Relaxed point defects in Na8Bi7SbO24 (R3)

Each is one defect in a periodic cell, named by the atoms that it adds and removes. Nearby atoms may have rearranged, and its site needn't be the most stable one. Unless it was free, the lattice is the bulk crystal's, which may come from another functional.

Na in place of one Sb atom (Bi21Na25O72Sb2, charge -3, atomic moments summing to 0.8 μB), loosely relaxed in r2SCAN:
120
Lattice="8.3273 4.8078 0 8.3273 -4.8078 0 0 3.2052 -21.2084" pbc="T T T"
Na 2.756 1.552 -20.627
Na 8.293 1.649 -20.626
Na 13.931 1.617 -20.632
O 9.481 3.416 -19.919
O 6.539 4.512 -19.917
O 8.967 6.498 -19.906
O 14.814 3.543 -19.756
O 12.315 4.635 -19.753
O 9.501 -0.052 -19.664
O 6.185 1.446 -19.749
O 11.862 1.408 -19.666
O 3.624 3.449 -19.664
Bi 8.333 -1.592 -18.73
Bi 5.539 3.208 -18.728
Bi 11.111 3.191 -18.746
Sb 5.554 0.001 -18.487
Sb 11.103 0.001 -18.413
Na 8.333 4.806 -18.377
O 7.25 -0.145 -17.462
O 4.822 1.543 -17.459
O 12.905 3.401 -17.468
O 10.513 1.582 -17.377
O 1.705 3.517 -17.369
O 4.431 4.527 -17.367
O 7.029 3.297 -17.29
O 10.306 4.453 -17.296
O 7.674 6.683 -17.293
Na 8.369 1.656 -16.551
Na 13.918 1.528 -16.544
Na 2.707 1.627 -16.532
Na 8.325 -1.53 -15.61
Na 5.501 3.169 -15.6
Na 11.171 3.174 -15.608
O 3.736 0.226 -14.43
O 9.289 0.237 -14.436
O 6.654 1.467 -14.426
O 12.216 1.463 -14.43
O 3.495 3.116 -14.424
O 9.069 3.113 -14.441
O 14.607 3.123 -14.424
O 6.496 5.028 -14.444
O 9.432 6.296 -14.439
Bi 8.333 4.809 -13.455
Bi 5.554 -0.001 -13.414
Bi 11.107 0.003 -13.421
Bi 2.774 1.599 -13.103
Bi 8.333 1.608 -13.108
Bi 13.887 1.603 -13.105
O 15.693 1.338 -12.052
O 7.645 3.301 -12.061
O 9.979 4.97 -12.053
O 10.423 -1.515 -12.042
O 7.213 0.177 -12.035
O 12.762 0.17 -12.038
O 4.574 1.341 -12.029
O 10.132 1.342 -12.036
O 13.202 3.287 -12.034
Na 8.33 -1.604 -11.05
Na 5.558 3.204 -11.05
Na 11.107 3.205 -11.049
Na 5.557 0.001 -10.201
Na 11.108 0 -10.205
Na 8.331 4.809 -10.222
O 6.669 -1.753 -9.15
O 0.959 1.85 -9.153
O 6.511 1.852 -9.154
O 12.061 1.851 -9.153
O 3.48 -0.092 -9.145
O 9.033 -0.093 -9.144
O 3.892 3.055 -9.148
O 9.442 3.057 -9.149
O 6.257 4.715 -9.147
Bi 2.775 1.602 -8.114
Bi 8.327 1.602 -8.116
Bi 13.878 1.602 -8.118
Bi 8.326 -1.602 -7.779
Bi 5.55 3.206 -7.779
Bi 11.101 3.207 -7.779
O 7.618 0.093 -6.752
O 13.171 0.094 -6.752
O 7.209 -3.057 -6.748
O 10.142 -1.849 -6.743
O 2.068 0.093 -6.749
O 4.435 1.751 -6.747
O 9.986 1.751 -6.748
O 7.367 2.959 -6.744
O 12.919 2.959 -6.746
Na 5.546 -0.001 -5.68
Na 11.099 0 -5.679
Na 8.321 4.808 -5.681
Na 13.875 1.602 -4.852
Na 2.773 1.603 -4.842
Na 8.324 1.602 -4.847
O 9 -3.302 -3.86
O 6.52 -1.344 -3.858
O 12.072 -1.329 -3.863
O 3.905 -0.173 -3.862
O 9.445 -0.167 -3.859
O 14.996 -0.167 -3.855
O 6.235 1.514 -3.856
O 11.788 1.513 -3.85
O 9.298 3.465 -3.863
Bi 8.326 -1.611 -2.801
Bi 5.542 3.204 -2.8
Bi 11.105 3.209 -2.8
Bi 5.557 0.004 -2.465
Bi 11.089 0.004 -2.463
Bi 8.325 4.796 -2.466
O 7.606 -3.125 -1.466
O 4.446 -1.46 -1.462
O 10.008 -1.496 -1.488
O 1.832 -0.211 -1.479
O 7.383 -0.235 -1.462
O 12.914 -0.234 -1.456
O 4.801 1.691 -1.488
O 10.375 1.704 -1.468
O 7.212 3.329 -1.467
Na 2.771 1.598 -0.282
Na 13.874 1.602 -0.343
Na 8.322 1.604 -0.144

Na in place of one Sb atom (Bi21Na25O72Sb2, charge -1, atomic moments summing to 2.4 μB), loosely relaxed in r2SCAN:
120
Lattice="8.3273 4.8078 0 8.3273 -4.8078 0 0 3.2052 -21.2084" pbc="T T T"
Na 13.972 1.595 -20.675
Na 8.294 1.696 -20.676
Na 11.042 6.33 -20.676
O 6.185 1.437 -19.758
O 9.488 3.447 -19.786
O 14.811 3.553 -19.761
O 6.564 4.499 -19.782
O 12.325 4.637 -19.755
O 8.938 6.483 -19.767
O 9.51 0.018 -19.686
O 11.912 1.37 -19.687
O 3.556 3.426 -19.692
Bi 8.336 -1.488 -18.774
Bi 11.204 3.141 -18.774
Bi 5.45 3.161 -18.787
Sb 5.557 0.004 -18.488
Sb 11.104 0.001 -18.426
Na 8.323 4.802 -18.308
O 7.251 -0.151 -17.455
O 4.838 1.552 -17.46
O 12.906 3.418 -17.455
O 10.556 1.593 -17.394
O 1.674 3.539 -17.392
O 4.435 4.488 -17.398
O 10.335 4.456 -17.351
O 7.017 3.229 -17.342
O 7.633 6.717 -17.348
Na 13.859 1.523 -16.49
Na 8.417 1.617 -16.488
Na 2.717 1.666 -16.491
Na 8.338 -1.538 -15.556
Na 5.499 3.182 -15.555
Na 11.159 3.169 -15.556
O 3.736 0.242 -14.471
O 9.298 0.255 -14.464
O 12.222 1.442 -14.46
O 6.663 1.459 -14.467
O 3.471 3.119 -14.457
O 9.048 3.117 -14.473
O 14.591 3.118 -14.463
O 6.508 5.044 -14.481
O 9.437 6.273 -14.476
Bi 8.329 4.809 -13.461
Bi 5.553 0.001 -13.443
Bi 11.104 0.001 -13.428
Bi 2.773 1.601 -13.122
Bi 8.328 1.609 -13.122
Bi 13.885 1.602 -13.122
O 10.415 -1.518 -12.064
O 7.208 0.172 -12.067
O 12.764 0.167 -12.061
O 4.576 1.342 -12.064
O 10.13 1.346 -12.057
O 15.689 1.34 -12.073
O 7.64 3.3 -12.081
O 13.195 3.291 -12.071
O 9.978 4.971 -12.077
Na 8.323 -1.603 -11.059
Na 5.553 3.2 -11.058
Na 11.105 3.206 -11.057
Na 5.554 0.002 -10.207
Na 11.106 0.001 -10.203
Na 8.327 4.81 -10.219
O 6.667 -1.76 -9.15
O 0.966 1.854 -9.155
O 6.519 1.855 -9.156
O 12.07 1.856 -9.154
O 3.471 -0.087 -9.148
O 9.022 -0.087 -9.147
O 3.891 3.047 -9.149
O 9.442 3.049 -9.15
O 6.246 4.72 -9.148
Bi 2.775 1.603 -8.11
Bi 8.327 1.603 -8.11
Bi 13.878 1.603 -8.11
Bi 8.327 -1.602 -7.787
Bi 5.552 3.205 -7.788
Bi 11.103 3.206 -7.787
O 7.212 -3.05 -6.75
O 2.079 0.089 -6.752
O 7.628 0.088 -6.753
O 13.183 0.088 -6.752
O 4.437 1.757 -6.751
O 9.989 1.758 -6.751
O 10.137 -1.852 -6.746
O 7.361 2.956 -6.746
O 12.912 2.954 -6.746
Na 5.549 -0.003 -5.679
Na 11.105 -0.001 -5.679
Na 8.327 4.807 -5.68
Na 2.777 1.605 -4.838
Na 8.328 1.605 -4.839
Na 13.88 1.604 -4.841
O 9.01 -3.296 -3.833
O 6.525 -1.345 -3.836
O 12.075 -1.338 -3.839
O 3.898 -0.17 -3.836
O 9.448 -0.17 -3.843
O 14.994 -0.17 -3.832
O 6.234 1.514 -3.839
O 11.79 1.519 -3.828
O 9.3 3.467 -3.844
Bi 8.332 -1.603 -2.781
Bi 5.546 3.198 -2.779
Bi 11.098 3.21 -2.779
Bi 5.557 0.002 -2.459
Bi 11.095 0.003 -2.458
Bi 8.325 4.799 -2.458
O 7.628 -3.12 -1.436
O 9.996 -1.458 -1.439
O 4.435 -1.447 -1.432
O 12.909 -0.252 -1.427
O 1.81 -0.237 -1.432
O 7.375 -0.235 -1.434
O 4.833 1.684 -1.443
O 10.381 1.694 -1.44
O 7.215 3.34 -1.436
Na 13.876 1.601 -0.393
Na 2.768 1.601 -0.341
Na 8.319 1.605 -0.145

Bi in place of one O atom (Bi22Na24O71Sb3, charge +1), loosely relaxed in r2SCAN:
120
Lattice="8.3273 4.8078 0 8.3273 -4.8078 0 0 3.2052 -21.2084" pbc="T T T"
Na 5.485 3.23 -21.088
Na 5.92 6.5 -20.742
Bi 8.408 1.492 -20.528
Na 2.668 1.716 -20.542
O 8.903 6.052 -19.91
O 8.99 3.374 -19.825
O 10.178 0.469 -19.72
O 14.614 3.633 -19.738
O 6.339 1.706 -19.554
O 6.565 4.648 -19.572
O 12.359 5.11 -19.55
O 3.838 3.66 -19.443
Bi 8.32 -1.61 -18.867
Bi 11.278 3.277 -18.848
Sb 8.331 4.829 -18.508
Sb 5.583 0.084 -18.352
Bi 5.604 3.298 -18.265
Sb 11.136 -0.045 -18.053
O 10.064 4.531 -17.63
O 7.313 -0.119 -17.473
O 7.719 6.432 -17.524
O 12.864 3.57 -17.355
O 10.653 1.632 -17.284
O 1.756 3.394 -17.304
O 7.419 3.547 -17.27
O 5.023 1.642 -17.168
O 4.54 4.682 -17.09
Na 2.783 1.473 -16.363
Na 8.427 1.615 -16.306
Na 14.007 1.77 -16.315
Na 8.43 -1.605 -15.538
Na 11.211 3.165 -15.524
Na 5.618 3.193 -15.183
O 3.816 0.228 -14.454
O 9.377 0.238 -14.45
O 3.515 3.101 -14.453
O 6.61 5.07 -14.452
O 9.524 6.224 -14.468
O 6.767 1.417 -14.442
O 12.302 1.448 -14.417
O 9.12 3.091 -14.435
O 14.68 3.099 -14.433
Bi 5.632 -0.024 -13.422
Bi 11.181 -0.013 -13.407
Bi 8.414 4.786 -13.421
Bi 2.847 1.584 -13.096
Bi 8.411 1.578 -13.076
Bi 13.966 1.586 -13.072
O 4.661 1.332 -12.062
O 7.704 3.274 -12.059
O 10.49 -1.536 -12.049
O 7.281 0.144 -12.04
O 12.849 0.126 -12.05
O 10.21 1.316 -12.023
O 15.771 1.319 -12.036
O 13.272 3.278 -12.044
O 10.06 4.955 -12.046
Na 8.405 -1.627 -11.063
Na 11.182 3.181 -11.064
Na 5.625 3.169 -11.046
Na 5.613 -0.038 -10.228
Na 11.16 -0.044 -10.211
Na 8.384 4.771 -10.22
O 9.083 -0.14 -9.15
O 1.009 1.804 -9.163
O 12.112 1.8 -9.162
O 3.938 3.009 -9.152
O 9.487 3.008 -9.157
O 6.704 -1.791 -9.145
O 3.542 -0.137 -9.144
O 6.556 1.793 -9.149
O 6.309 4.667 -9.146
Bi 2.821 1.555 -8.141
Bi 8.378 1.553 -8.139
Bi 13.923 1.551 -8.137
Bi 8.372 -1.654 -7.807
Bi 5.597 3.157 -7.801
Bi 11.146 3.155 -7.808
O 7.246 -3.086 -6.753
O 2.131 0.04 -6.767
O 7.71 0.041 -6.753
O 13.237 0.037 -6.752
O 10.026 1.724 -6.75
O 10.168 -1.921 -6.745
O 4.461 1.735 -6.748
O 7.4 2.888 -6.749
O 12.94 2.873 -6.747
Na 5.595 -0.053 -5.956
Na 11.14 -0.057 -5.79
Na 8.362 4.756 -5.809
Na 2.802 1.54 -4.97
Na 13.882 1.529 -4.96
Na 8.382 1.557 -4.961
O 6.599 -1.431 -3.972
O 3.856 -0.267 -3.937
O 6.266 1.518 -3.95
O 9.099 -3.36 -3.805
O 12.054 -1.44 -3.782
O 9.453 -0.187 -3.768
O 14.994 -0.195 -3.82
O 11.86 1.456 -3.758
O 9.319 3.36 -3.792
Bi 8.343 -1.683 -2.827
Bi 5.566 3.149 -2.798
Bi 5.573 -0.06 -2.75
Bi 11.129 3.147 -2.746
Bi 8.343 4.734 -2.49
Bi 11.129 -0.055 -2.441
O 7.608 -3.187 -1.462
O 4.511 -1.374 -1.464
O 7.288 -0.347 -1.474
O 4.935 1.541 -1.507
O 7.233 3.274 -1.46
O 1.817 -0.294 -1.399
O 10.53 1.631 -1.351
O 9.925 -1.456 -1.339
O 12.89 -0.417 -1.344
Na 8.426 1.55 -0.501
Na 2.858 1.563 -0.511
Na 13.674 1.534 -0.337

Bi in place of one O atom (Bi22Na24O71Sb3, charge +3), loosely relaxed in r2SCAN:
120
Lattice="8.3273 4.8078 0 8.3273 -4.8078 0 0 3.2052 -21.2084" pbc="T T T"
Na 2.757 1.602 -20.793
Na 8.301 1.592 -20.761
Na 13.856 1.602 -20.76
O 9.476 -0.141 -19.736
O 6.221 1.446 -19.724
O 11.77 1.43 -19.736
O 3.654 3.464 -19.716
O 9.212 3.481 -19.743
O 14.768 3.498 -19.746
O 6.704 4.665 -19.741
O 12.239 4.694 -19.714
O 9.026 6.252 -19.71
Bi 8.292 -1.607 -18.77
Bi 5.532 3.202 -18.766
Bi 11.079 3.186 -18.781
Sb 5.53 -0.009 -18.477
Sb 11.073 -0.006 -18.476
Sb 8.298 4.799 -18.485
O 12.787 3.455 -17.46
O 7.663 6.399 -17.468
O 7.213 -0.27 -17.436
O 4.93 1.588 -17.443
O 10.48 1.589 -17.44
O 1.643 3.506 -17.43
O 7.214 3.503 -17.415
O 4.422 4.506 -17.433
O 9.977 4.484 -17.444
Na 2.724 1.59 -17.012
Na 8.318 1.63 -16.616
Na 13.846 1.556 -16.627
Na 8.283 -1.506 -15.674
Na 5.37 3.094 -15.689
Na 11.189 3.175 -15.699
O 9.199 6.081 -14.956
O 3.976 0.248 -14.697
O 9.112 3.086 -14.577
O 6.172 5.017 -14.604
O 3.353 3.148 -14.54
O 12.116 1.528 -14.352
O 6.694 1.623 -14.366
O 14.629 3.205 -14.403
O 9.312 0.141 -14.323
Bi 8.039 4.733 -13.904
Bi 2.579 1.437 -13.671
Bi 5.61 0.115 -13.397
Bi 11.155 -0.03 -13.325
Bi 8.433 1.631 -13.12
Bi 13.836 1.712 -13.143
O 7.484 6.138 -12.359
O 7.942 3.472 -12.159
O 12.851 0.212 -12.017
O 7.229 0.309 -12.004
O 10.171 1.346 -11.995
O 4.617 1.45 -11.979
O 13.206 3.402 -12.029
O 10.517 -1.491 -11.836
Na 8.258 -1.498 -11.165
Na 5.837 3.277 -11.198
Na 11.246 2.946 -10.937
Bi 2.884 1.615 -10.653
Na 5.736 -0.057 -10.111
Na 11.129 0.083 -10.071
Na 8.205 4.772 -10.103
O 6.752 -1.896 -9.22
O 6.554 1.885 -9.192
O 6.141 4.687 -9.224
O 9.026 -0.125 -9.146
O 12.101 1.909 -9.132
O 3.745 2.854 -9.101
O 9.51 3.072 -9.108
O 1.117 1.764 -8.971
O 3.512 0.035 -8.897
Bi 8.364 1.589 -8.098
Bi 13.891 1.572 -8.098
Bi 8.306 -1.604 -7.766
Bi 5.611 3.191 -7.802
Bi 11.129 3.155 -7.681
Bi 2.755 1.563 -7.569
O 7.236 -3.114 -6.785
O 13.12 0.03 -6.839
O 7.554 0.088 -6.814
O 7.415 2.982 -6.793
O 10.008 1.675 -6.746
O 12.968 2.929 -6.725
O 4.552 1.835 -6.584
O 10.038 -1.793 -6.542
O 2.096 -0.059 -6.474
Na 5.578 -0.031 -5.559
Na 11.13 0.009 -5.549
Na 8.271 4.778 -5.546
Na 8.321 1.591 -4.728
Na 13.876 1.613 -4.703
Na 2.755 1.589 -4.345
O 8.946 -3.304 -3.812
O 6.525 -1.335 -3.814
O 12.083 -1.315 -3.811
O 3.916 -0.216 -3.824
O 9.443 -0.176 -3.801
O 14.985 -0.182 -3.804
O 6.228 1.507 -3.795
O 11.772 1.508 -3.809
O 9.278 3.458 -3.8
Bi 8.312 -1.606 -2.753
Bi 5.544 3.197 -2.751
Bi 11.087 3.192 -2.766
Bi 5.542 -0.01 -2.421
Bi 11.093 0 -2.419
Bi 8.305 4.803 -2.415
O 7.616 -3.119 -1.398
O 4.416 -1.453 -1.406
O 9.987 -1.471 -1.418
O 7.347 -0.263 -1.389
O 12.9 -0.259 -1.392
O 1.811 -0.234 -1.425
O 4.816 1.681 -1.421
O 10.394 1.69 -1.403
O 7.194 3.357 -1.388
Na 2.756 1.593 -0.388
Na 8.313 1.59 -0.41
Na 13.86 1.603 -0.408

Bi in place of one O atom (Bi22Na24O71Sb3, charge +5), loosely relaxed in r2SCAN:
120
Lattice="8.3273 4.8078 0 8.3273 -4.8078 0 0 3.2052 -21.2084" pbc="T T T"
Na 2.756 1.577 -20.551
Na 13.888 1.618 -20.56
Na 8.338 1.609 -20.089
O 9.53 -0.21 -19.687
O 6.179 1.454 -19.655
O 11.754 1.464 -19.679
O 3.712 3.497 -19.671
O 9.282 3.559 -19.668
O 12.286 4.633 -19.671
O 8.971 6.266 -19.661
O 14.807 3.51 -19.644
O 6.722 4.653 -19.646
Bi 8.322 -1.615 -18.637
Bi 5.54 3.203 -18.634
Bi 11.105 3.216 -18.628
Sb 5.541 0.002 -18.369
Sb 11.096 -0.014 -18.399
Sb 8.327 4.815 -18.371
O 7.257 -0.223 -17.381
O 4.902 1.594 -17.36
O 10.434 1.583 -17.41
O 7.278 3.441 -17.384
O 1.709 3.468 -17.364
O 12.815 3.464 -17.354
O 4.464 4.582 -17.381
O 10.021 4.563 -17.353
O 7.689 6.397 -17.353
Na 2.772 1.613 -16.381
Na 13.884 1.607 -16.38
Na 8.333 1.6 -16.35
Na 8.346 -1.59 -15.516
Na 5.574 3.205 -15.491
Na 11.119 3.223 -15.488
O 9.286 0.232 -14.472
O 3.75 0.265 -14.514
O 6.695 1.465 -14.5
O 12.241 1.466 -14.513
O 3.493 3.12 -14.507
O 9.042 3.119 -14.501
O 14.626 3.127 -14.474
O 6.519 5.066 -14.51
O 9.446 6.295 -14.48
Bi 5.562 0.018 -13.497
Bi 11.128 0.013 -13.501
Bi 8.336 4.816 -13.498
Bi 2.793 1.61 -13.15
Bi 8.346 1.62 -13.137
Bi 13.888 1.615 -13.15
O 10.495 -1.494 -12.096
O 7.181 0.226 -12.084
O 12.768 0.191 -12.102
O 4.582 1.341 -12.098
O 15.676 1.316 -12.094
O 10.156 1.355 -12.106
O 7.661 3.309 -12.101
O 13.203 3.312 -12.112
O 9.983 4.989 -12.108
Na 8.351 -1.583 -11.61
Na 5.555 3.204 -11.212
Na 11.108 3.221 -11.173
Na 5.532 0.047 -10.352
Na 11.161 0.045 -10.362
Na 8.312 4.812 -10.36
O 9.005 0.084 -9.414
O 6.548 -1.82 -9.295
O 1.085 1.8 -9.343
O 6.475 1.874 -9.155
O 3.576 -0.075 -9.066
O 12.006 1.829 -9.077
O 3.874 3.146 -9.103
O 9.436 3.166 -9.137
O 6.338 4.804 -9.049
Bi 8.354 -1.552 -8.35
Bi 8.322 1.684 -8.212
Bi 2.824 1.62 -8.133
Bi 13.813 1.629 -8.096
Bi 11.075 3.247 -7.784
Bi 5.559 3.252 -7.804
O 7.627 -0.036 -6.953
O 9.998 -1.716 -6.923
O 9.928 1.761 -6.774
O 7.337 2.905 -6.757
O 7.417 -2.782 -6.717
O 2.086 0.166 -6.735
O 4.355 1.936 -6.669
O 12.897 2.937 -6.695
O 13.365 0.141 -6.648
Na 5.399 0.109 -5.874
Na 11.28 0.078 -5.884
Na 8.277 4.758 -5.87
Bi 8.363 -1.49 -5.314
Na 8.215 1.91 -4.966
Na 2.881 1.468 -4.744
Na 13.685 1.559 -4.724
O 9.327 3.529 -3.957
O 3.957 -0.352 -3.946
O 14.975 -0.206 -3.874
O 6.243 1.396 -3.887
O 8.96 -3.159 -3.813
O 11.527 1.344 -3.837
O 6.678 -1.451 -3.749
O 11.97 -1.348 -3.665
Bi 5.59 3.098 -2.809
Bi 11.057 3.154 -2.827
Bi 5.495 -0.074 -2.494
Bi 8.308 4.725 -2.52
Bi 8.338 -1.682 -2.169
Bi 11.344 0.032 -2.151
O 7.293 3.19 -1.56
O 4.436 -1.61 -1.546
O 1.824 -0.231 -1.544
O 4.774 1.627 -1.524
O 13.184 -0.247 -1.364
O 10.338 1.679 -1.406
O 7.671 -3.348 -1.222
O 7.156 -0.243 -1.201
O 10.174 -1.354 -1.121
Na 2.802 1.48 -0.262
Na 5.601 -3.171 -0.205
Na 8.289 1.593 -0.231

Bi in place of one O atom (Bi22Na24O71Sb3, charge +2, atomic moments summing to 0.9 μB), loosely relaxed in r2SCAN:
120
Lattice="8.3273 4.8078 0 8.3273 -4.8078 0 0 3.2052 -21.2084" pbc="T T T"
Na 5.486 3.304 -21.089
Na 14.268 1.767 -20.751
Bi 8.331 1.529 -20.614
Na 2.693 1.699 -20.622
O 8.993 3.423 -19.854
O 14.815 3.772 -19.834
O 8.917 6.159 -19.849
O 12.406 5.04 -19.67
O 9.837 0.146 -19.636
O 6.312 1.759 -19.566
O 3.84 3.755 -19.469
O 6.578 4.7 -19.539
Bi 11.288 3.258 -18.928
Bi 8.299 -1.635 -18.703
Sb 8.35 4.814 -18.489
Sb 5.591 0.114 -18.417
Bi 5.606 3.337 -18.243
Sb 11.098 -0.084 -18.063
O 10.118 4.526 -17.681
O 7.305 -0.112 -17.459
O 12.927 3.511 -17.495
O 10.633 1.622 -17.379
O 7.709 6.359 -17.434
O 1.725 3.34 -17.295
O 7.441 3.508 -17.278
O 4.982 1.629 -17.235
O 4.476 4.632 -17.045
Na 2.792 1.441 -16.299
Na 8.428 1.613 -16.26
Na 13.975 1.724 -16.256
Na 11.204 3.145 -15.488
Na 8.429 -1.643 -15.375
Na 5.606 3.165 -15.095
O 3.821 0.213 -14.458
O 9.39 0.236 -14.463
O 6.773 1.381 -14.453
O 3.486 3.077 -14.461
O 9.53 6.183 -14.466
O 12.302 1.424 -14.42
O 9.111 3.076 -14.439
O 14.658 3.081 -14.436
O 6.607 5.057 -14.449
Bi 5.629 -0.041 -13.411
Bi 11.181 -0.032 -13.398
Bi 8.407 4.765 -13.408
Bi 2.844 1.561 -13.08
Bi 8.411 1.56 -13.071
Bi 13.962 1.569 -13.058
O 10.476 -1.554 -12.053
O 12.85 0.099 -12.052
O 4.669 1.331 -12.068
O 7.691 3.252 -12.062
O 7.286 0.118 -12.047
O 10.21 1.303 -12.027
O 13.264 3.264 -12.041
O 10.059 4.929 -12.042
O 7.447 6.118 -12.036
Na 8.401 -1.641 -11.032
Na 5.626 3.158 -11.018
Na 11.177 3.164 -11.043
Na 5.618 -0.04 -10.211
Na 11.163 -0.045 -10.199
Na 8.39 4.771 -10.204
O 9.09 -0.135 -9.15
O 1.017 1.808 -9.161
O 12.121 1.805 -9.165
O 3.947 3.014 -9.155
O 9.496 3.011 -9.163
O 6.714 -1.788 -9.146
O 3.548 -0.129 -9.148
O 6.565 1.796 -9.148
O 6.317 4.674 -9.148
Bi 2.83 1.562 -8.141
Bi 8.387 1.559 -8.14
Bi 13.932 1.557 -8.14
Bi 8.381 -1.647 -7.805
Bi 5.606 3.164 -7.803
Bi 11.154 3.163 -7.813
O 2.145 0.047 -6.766
O 13.25 0.043 -6.754
O 10.033 1.739 -6.75
O 7.408 2.896 -6.752
O 7.251 -3.072 -6.75
O 10.176 -1.914 -6.744
O 7.723 0.047 -6.749
O 4.468 1.75 -6.746
O 12.945 2.878 -6.75
Na 5.6 -0.046 -5.989
Na 11.149 -0.042 -5.827
Na 8.376 4.765 -5.849
Na 13.888 1.543 -4.987
Na 2.81 1.556 -4.992
Na 8.38 1.572 -4.987
O 6.596 -1.416 -3.958
O 3.859 -0.25 -3.937
O 6.281 1.538 -3.931
O 9.108 -3.344 -3.801
O 12.048 -1.427 -3.765
O 14.985 -0.166 -3.804
O 9.315 3.367 -3.796
O 9.454 -0.152 -3.747
O 11.879 1.465 -3.743
Bi 8.351 -1.662 -2.843
Bi 5.565 3.166 -2.794
Bi 11.128 3.159 -2.764
Bi 5.57 -0.039 -2.747
Bi 8.346 4.746 -2.503
Bi 11.133 -0.038 -2.43
O 7.625 -3.158 -1.461
O 4.498 -1.339 -1.455
O 4.928 1.563 -1.499
O 1.809 -0.296 -1.402
O 7.291 -0.344 -1.447
O 7.232 3.306 -1.448
O 9.926 -1.443 -1.318
O 12.888 -0.412 -1.323
O 10.541 1.652 -1.342
Na 2.812 1.546 -0.496
Na 8.436 1.604 -0.517
Na 13.706 1.557 -0.459

Bi in place of one O atom (Bi22Na24O71Sb3, charge +4, atomic moments summing to 0.8 μB), loosely relaxed in r2SCAN:
120
Lattice="8.3273 4.8078 0 8.3273 -4.8078 0 0 3.2052 -21.2084" pbc="T T T"
Na 13.898 1.62 -20.562
Na 2.756 1.572 -20.547
Na 8.342 1.606 -20.091
O 9.537 -0.213 -19.69
O 6.181 1.454 -19.661
O 11.772 1.456 -19.67
O 3.716 3.489 -19.664
O 14.815 3.513 -19.658
O 9.282 3.558 -19.671
O 12.293 4.624 -19.684
O 8.971 6.267 -19.663
O 6.722 4.657 -19.646
Bi 8.321 -1.614 -18.636
Bi 5.549 3.204 -18.633
Bi 11.106 3.217 -18.63
Sb 5.548 -0.001 -18.377
Sb 11.097 -0.021 -18.394
Sb 8.325 4.816 -18.371
O 7.261 -0.221 -17.385
O 4.905 1.59 -17.367
O 10.428 1.581 -17.417
O 7.285 3.436 -17.383
O 1.709 3.464 -17.362
O 12.819 3.462 -17.361
O 4.464 4.577 -17.377
O 10.024 4.564 -17.357
O 7.69 6.398 -17.353
Na 2.775 1.612 -16.37
Na 13.887 1.604 -16.37
Na 8.33 1.602 -16.335
Na 8.343 -1.589 -15.512
Na 5.571 3.207 -15.483
Na 11.114 3.224 -15.483
O 9.283 0.232 -14.465
O 3.747 0.263 -14.507
O 6.686 1.469 -14.488
O 12.234 1.47 -14.508
O 3.495 3.124 -14.5
O 9.044 3.12 -14.495
O 14.623 3.13 -14.47
O 6.519 5.066 -14.503
O 9.44 6.299 -14.471
Bi 5.558 0.019 -13.486
Bi 11.127 0.014 -13.493
Bi 8.336 4.813 -13.491
Bi 2.794 1.613 -13.145
Bi 8.343 1.625 -13.13
Bi 13.884 1.617 -13.145
O 10.497 -1.494 -12.084
O 7.181 0.23 -12.072
O 12.766 0.196 -12.092
O 4.578 1.339 -12.085
O 15.671 1.311 -12.085
O 10.152 1.353 -12.098
O 7.666 3.31 -12.088
O 13.211 3.311 -12.099
O 9.983 4.996 -12.099
Na 8.349 -1.587 -11.63
Na 5.556 3.208 -11.236
Na 11.111 3.226 -11.197
Na 5.531 0.044 -10.357
Na 11.161 0.047 -10.367
Na 8.314 4.809 -10.368
O 9.012 0.083 -9.41
O 6.546 -1.816 -9.293
O 1.079 1.796 -9.341
O 6.473 1.877 -9.158
O 3.574 -0.075 -9.064
O 12.008 1.828 -9.076
O 3.869 3.148 -9.102
O 9.434 3.162 -9.137
O 6.336 4.805 -9.048
Bi 8.353 -1.55 -8.347
Bi 8.317 1.68 -8.212
Bi 2.82 1.62 -8.133
Bi 13.817 1.632 -8.092
Bi 11.073 3.244 -7.786
Bi 5.556 3.254 -7.809
O 7.62 -0.032 -6.964
O 9.997 -1.726 -6.926
O 9.926 1.76 -6.774
O 7.336 2.91 -6.76
O 7.403 -2.794 -6.733
O 13.353 0.14 -6.652
O 2.084 0.161 -6.738
O 4.359 1.93 -6.674
O 12.893 2.939 -6.693
Na 5.402 0.103 -5.858
Na 11.272 0.07 -5.867
Na 8.281 4.758 -5.859
Bi 8.332 -1.523 -5.293
Na 8.209 1.896 -4.969
Na 2.874 1.464 -4.748
Na 13.672 1.556 -4.718
O 9.314 3.51 -3.953
O 8.951 -3.203 -3.894
O 3.939 -0.351 -3.938
O 14.961 -0.216 -3.898
O 6.242 1.392 -3.893
O 6.644 -1.455 -3.786
O 11.52 1.335 -3.822
O 11.96 -1.355 -3.648
Bi 5.593 3.094 -2.814
Bi 11.04 3.153 -2.821
Bi 8.301 4.764 -2.551
Bi 5.501 -0.094 -2.503
Bi 8.418 -1.601 -2.193
Bi 11.353 0.03 -2.125
O 1.812 -0.214 -1.559
O 7.3 3.218 -1.574
O 4.421 -1.612 -1.545
O 4.785 1.618 -1.533
O 13.209 -0.231 -1.377
O 10.328 1.678 -1.399
O 7.699 -3.284 -1.277
O 7.134 -0.256 -1.195
O 10.236 -1.341 -1.026
Na 2.824 1.464 -0.255
Na 5.63 -3.16 -0.222
Na 8.269 1.6 -0.234
